Relaxed crystal structures

GdV (P4/nmm), relaxed in r2SCAN:
{"group": "P4/nmm", "origin": 2, "cell": {"a": 3.53, "c": 7.598}, "sites": [["Gd", "2c", 0.25, 0.25, 0.1719], ["V", "2c", 0.25, 0.25, 0.5704]]}

GdV (Pm-3m), relaxed in r2SCAN:
{"group": "Pm-3m", "cell": {"a": 3.62}, "sites": [["Gd", "1a", 0, 0, 0], ["V", "1b", 0.5, 0.5, 0.5]]}

GdV (P-1), relaxed in r2SCAN:
{"group": "P-1", "cell": {"a": 5.978, "b": 6.171, "c": 51.639, "alpha": 91.75, "beta": 88.32, "gamma": 91.15}, "sites": [["V", "2i", 0.1212, 0.1291, 0.0142], ["V", "2i", 0.6217, 0.129, 0.0141], ["V", "2i", 0.1217, 0.6283, 0.0141], ["V", "2i", 0.6221, 0.6281, 0.0142], ["V", "2i", 0.3644, 0.3858, 0.0429], ["V", "2i", 0.8642, 0.3856, 0.0429], ["V", "2i", 0.3653, 0.8863, 0.0429], ["V", "2i", 0.8652, 0.8862, 0.0429], ["V", "2i", 0.1077, 0.1435, 0.0726], ["V", "2i", 0.6076, 0.1436, 0.0726], ["V", "2i", 0.1077, 0.6434, 0.0721], ["V", "2i", 0.6075, 0.6435, 0.0722], ["V", "2i", 0.3522, 0.3971, 0.1014], ["V", "2i", 0.8491, 0.397, 0.1002], ["V", "2i", 0.3528, 0.9042, 0.1002], ["V", "2i", 0.8491, 0.9046, 0.1014], ["V", "2i", 0.0939, 0.1576, 0.1296], ["V", "2i", 0.5942, 0.1585, 0.1301], ["V", "2i", 0.0944, 0.657, 0.1261], ["V", "2i", 0.5942, 0.6574, 0.127], ["Gd", "2i", 0.319, 0.4622, 0.1683], ["Gd", "2i", 0.8491, 0.872, 0.1683], ["Gd", "2i", 0.3436, -0.0131, 0.1949], ["Gd", "2i", 0.811, 0.3604, 0.1951], ["Gd", "2i", 0.3158, 0.5082, 0.2346], ["Gd", "2i", 0.8185, 0.8592, 0.2346], ["Gd", "2i", 0.3113, 0.0206, 0.2696], ["Gd", "2i", 0.8057, 0.3645, 0.2696], ["Gd", "2i", 0.2996, 0.5307, 0.305], ["Gd", "2i", 0.7996, 0.8722, 0.305], ["Gd", "2i", 0.2912, 0.0403, 0.3403], ["Gd", "2i", 0.7901, 0.3802, 0.3403], ["Gd", "2i", 0.2814, 0.5492, 0.3758], ["Gd", "2i", 0.7818, 0.889, 0.3758], ["Gd", "2i", 0.2725, 0.0583, 0.4113], ["Gd", "2i", 0.7727, 0.3976, 0.4113], ["Gd", "2i", 0.2635, 0.5671, 0.4468], ["Gd", "2i", 0.7637, 0.9064, 0.4468], ["Gd", "2i", 0.2544, 0.076, 0.4823], ["Gd", "2i", 0.7547, 0.4152, 0.4823]]}

GdV (Cmcm), relaxed in r2SCAN:
{"group": "Cmcm", "cell": {"a": 3.851, "b": 167.957, "c": 5.996}, "sites": [["Gd", "4c", 0, 0.0064, 0.25], ["Gd", "4c", 0, 0.4881, 0.25], ["Gd", "4c", 0, 0.5248, 0.25], ["Gd", "4c", 0, 0.9698, 0.25], ["Gd", "4c", 0, 0.0431, 0.25], ["Gd", "4c", 0, 0.4515, 0.25], ["Gd", "4c", 0, 0.5614, 0.25], ["Gd", "4c", 0, 0.9332, 0.25], ["Gd", "4c", 0, 0.0797, 0.25], ["Gd", "4c", 0, 0.4149, 0.25], ["Gd", "4c", 0, 0.598, 0.25], ["Gd", "4c", 0, 0.8966, 0.25], ["Gd", "4c", 0, 0.1163, 0.25], ["Gd", "4c", 0, 0.3784, 0.25], ["Gd", "4c", 0, 0.6347, 0.25], ["Gd", "4c", 0, 0.8602, 0.25], ["Gd", "4c", 0, 0.1532, 0.25], ["Gd", "4c", 0, 0.3426, 0.25], ["Gd", "4c", 0, 0.6721, 0.25], ["Gd", "4c", 0, 0.8258, 0.25], ["V", "8f", 0, 0.1899, 0.0028], ["V", "4c", 0, 0.6903, 0.25], ["V", "4c", 0, 0.3101, 0.25], ["V", "8f", 0, 0.7033, -0.0005], ["V", "4c", 0, 0.2032, 0.25], ["V", "4c", 0, 0.7968, 0.25], ["V", "8f", 0, 0.2165, -0.0004], ["V", "4c", 0, 0.7165, 0.25], ["V", "4c", 0, 0.2834, 0.25], ["V", "8f", 0, 0.7299, 0.0004], ["V", "4c", 0, 0.2299, 0.25], ["V", "4c", 0, 0.7701, 0.25], ["V", "8f", 0, 0.2433, -0.0001], ["V", "4c", 0, 0.7433, 0.25], ["V", "4c", 0, 0.2567, 0.25]]}

Gd (Fm-3m), relaxed in r2SCAN:
{"group": "Fm-3m", "cell": {"a": 5.184}, "sites": [["Gd", "4a", 0, 0, 0]]}

GdV (P-3m1), relaxed in r2SCAN:
{"group": "P-3m1", "cell": {"a": 3.896, "c": 154.352}, "sites": [["V", "2d", "1/3", "2/3", 0.0031], ["V", "2c", 0, 0, 0.0094], ["V", "2d", "2/3", "1/3", 0.0157], ["V", "2d", "1/3", "2/3", 0.0218], ["V", "2c", 0, 0, 0.0281], ["V", "2d", "2/3", "1/3", 0.0345], ["V", "2d", "1/3", "2/3", 0.0406], ["V", "2c", 0, 0, 0.0468], ["V", "2d", "2/3", "1/3", 0.0532], ["V", "2d", "1/3", "2/3", 0.0593], ["V", "2c", 0, 0, 0.0656], ["V", "2d", "2/3", "1/3", 0.072], ["V", "2d", "1/3", "2/3", 0.0781], ["V", "2c", 0, 0, 0.0842], ["V", "2d", "2/3", "1/3", 0.0908], ["V", "2d", "1/3", "2/3", 0.0969], ["V", "2c", 0, 0, 0.103], ["V", "2d", "2/3", "1/3", 0.1097], ["V", "2d", "1/3", "2/3", 0.1151], ["V", "2c", 0, 0, 0.1217], ["Gd", "2d", "1/3", "2/3", 0.137], ["Gd", "2d", "2/3", "1/3", 0.1556], ["Gd", "2d", "1/3", "2/3", 0.1744], ["Gd", "2d", "2/3", "1/3", 0.1929], ["Gd", "2d", "1/3", "2/3", 0.2116], ["Gd", "2d", "2/3", "1/3", 0.2302], ["Gd", "2d", "1/3", "2/3", 0.2488], ["Gd", "2d", "2/3", "1/3", 0.2674], ["Gd", "2d", "1/3", "2/3", 0.286], ["Gd", "2d", "2/3", "1/3", 0.3046], ["Gd", "2d", "1/3", "2/3", 0.3232], ["Gd", "2d", "2/3", "1/3", 0.3418], ["Gd", "2d", "1/3", "2/3", 0.3604], ["Gd", "2d", "2/3", "1/3", 0.379], ["Gd", "2d", "1/3", "2/3", 0.3976], ["Gd", "2d", "2/3", "1/3", 0.4163], ["Gd", "2d", "1/3", "2/3", 0.4349], ["Gd", "2d", "2/3", "1/3", 0.4535], ["Gd", "2d", "1/3", "2/3", 0.4721], ["Gd", "2d", "2/3", "1/3", 0.4907]]}

GdV (C2/c), relaxed in r2SCAN:
{"group": "C2/c", "cell": {"a": 162.647, "b": 3.812, "c": 6.178, "beta": 90.68}, "sites": [["Gd", "8f", 0.009, 0.25, 0.0787], ["Gd", "8f", 0.0271, 0.25, 0.4326], ["Gd", "8f", 0.0451, 0.25, 0.0898], ["Gd", "8f", 0.0631, 0.25, 0.4438], ["Gd", "8f", 0.0812, 0.25, 0.101], ["Gd", "8f", 0.0992, 0.25, 0.4553], ["Gd", "8f", 0.1173, 0.2499, 0.1129], ["Gd", "8f", 0.1352, 0.2502, 0.4664], ["Gd", "8f", 0.1535, 0.2481, 0.1215], ["Gd", "8f", 0.1714, 0.2559, 0.4776], ["V", "8f", 0.1882, 0.0004, 0.7312], ["V", "8f", 0.1887, 0.4839, 0.9813], ["V", "8f", 0.2018, 0.0013, 0.4851], ["V", "8f", 0.2021, 0.4998, 0.7353], ["V", "8f", 0.2156, 0.0001, 0.2394], ["V", "8f", 0.2156, 0.499, 0.9894], ["V", "8f", 0.2294, 0.0002, 0.9936], ["V", "8f", 0.2293, 0.4999, 0.7436], ["V", "8f", 0.2432, 0.0001, 0.7479], ["V", "8f", 0.2431, 0.4996, 0.4978]]}

GdV (P4/nmm), relaxed in r2SCAN:
{"group": "P4/nmm", "origin": 2, "cell": {"a": 5.118, "c": 3.624}, "sites": [["Gd", "2a", 0.75, 0.25, 0], ["V", "2c", 0.25, 0.25, 0.4826]]}

GdV (C2/m), relaxed in r2SCAN:
{"group": "C2/m", "cell": {"a": 13.33, "b": 3.812, "c": 68.759, "beta": 91.41}, "sites": [["V", "4i", 0.0853, 0, 0.0113], ["V", "4i", 0.4191, 0, 0.0115], ["V", "4i", 0.7507, 0, 0.0113], ["V", "4i", 0.255, 0, 0.0338], ["V", "4i", 0.5884, 0, 0.034], ["V", "4i", 0.9212, 0, 0.0337], ["V", "4i", 0.0918, 0, 0.0564], ["V", "4i", 0.4251, 0, 0.0564], ["V", "4i", 0.7579, 0, 0.0565], ["V", "4i", 0.262, 0, 0.0792], ["V", "4i", 0.5941, 0, 0.0791], ["V", "4i", 0.9285, 0, 0.0791], ["V", "4i", 0.1003, 0, 0.1019], ["V", "4i", 0.4318, 0, 0.1013], ["V", "4i", 0.7627, 0, 0.1011], ["V", "4i", 0.2803, 0, 0.1237], ["V", "4i", 0.5942, 0, 0.1238], ["V", "4i", 0.9356, 0, 0.1247], ["Gd", "4i", 0.1411, 0, 0.1574], ["Gd", "4i", 0.4142, 0, 0.1627], ["Gd", "4i", 0.7563, 0, 0.1982], ["Gd", "4i", 0.0267, 0, 0.2045], ["Gd", "4i", 0.3705, 0, 0.2375], ["Gd", "4i", 0.6416, 0, 0.2449], ["Gd", "4i", 0.985, 0, 0.2772], ["Gd", "4i", 0.2568, 0, 0.2848], ["Gd", "4i", 0.5993, 0, 0.317], ["Gd", "4i", 0.8714, 0, 0.3247], ["Gd", "4i", 0.2136, 0, 0.3568], ["Gd", "4i", 0.4858, 0, 0.3645], ["Gd", "4i", 0.8279, 0, 0.3966], ["Gd", "4i", 0.1001, 0, 0.4043], ["Gd", "4i", 0.4423, 0, 0.4364], ["Gd", "4i", 0.7145, 0, 0.4441], ["Gd", "4i", 0.0567, 0, 0.4762], ["Gd", "4i", 0.3289, 0, 0.484]]}

GdV (P21/c), relaxed in r2SCAN:
{"group": "P2_1/c", "cell": {"a": 65.252, "b": 3.812, "c": 6.187, "beta": 90.79}, "sites": [["Gd", "4e", 0.0225, 0, 0.3296], ["Gd", "4e", 0.0673, 0, 0.6838], ["Gd", "4e", 0.1126, 0, 0.3407], ["Gd", "4e", 0.1577, 0, 0.6958], ["Gd", "4e", 0.2028, -0.0001, 0.0514], ["Gd", "4e", 0.2483, 0.0001, 0.7081], ["Gd", "4e", 0.2927, 0.5013, 0.5623], ["Gd", "4e", 0.3385, 0.4922, 0.2147], ["V", "4e", 0.3818, 0.235, 0.2325], ["V", "4e", 0.3804, 0.7501, 0.9818], ["V", "4e", 0.4149, 0.25, 0.9875], ["V", "4e", 0.4142, 0.7483, 0.2375], ["V", "4e", 0.4485, 0.2486, 0.2425], ["V", "4e", 0.4485, 0.75, 0.4926], ["V", "4e", 0.4826, 0.2499, 0.4975], ["V", "4e", 0.4829, 0.7499, 0.2475]]}
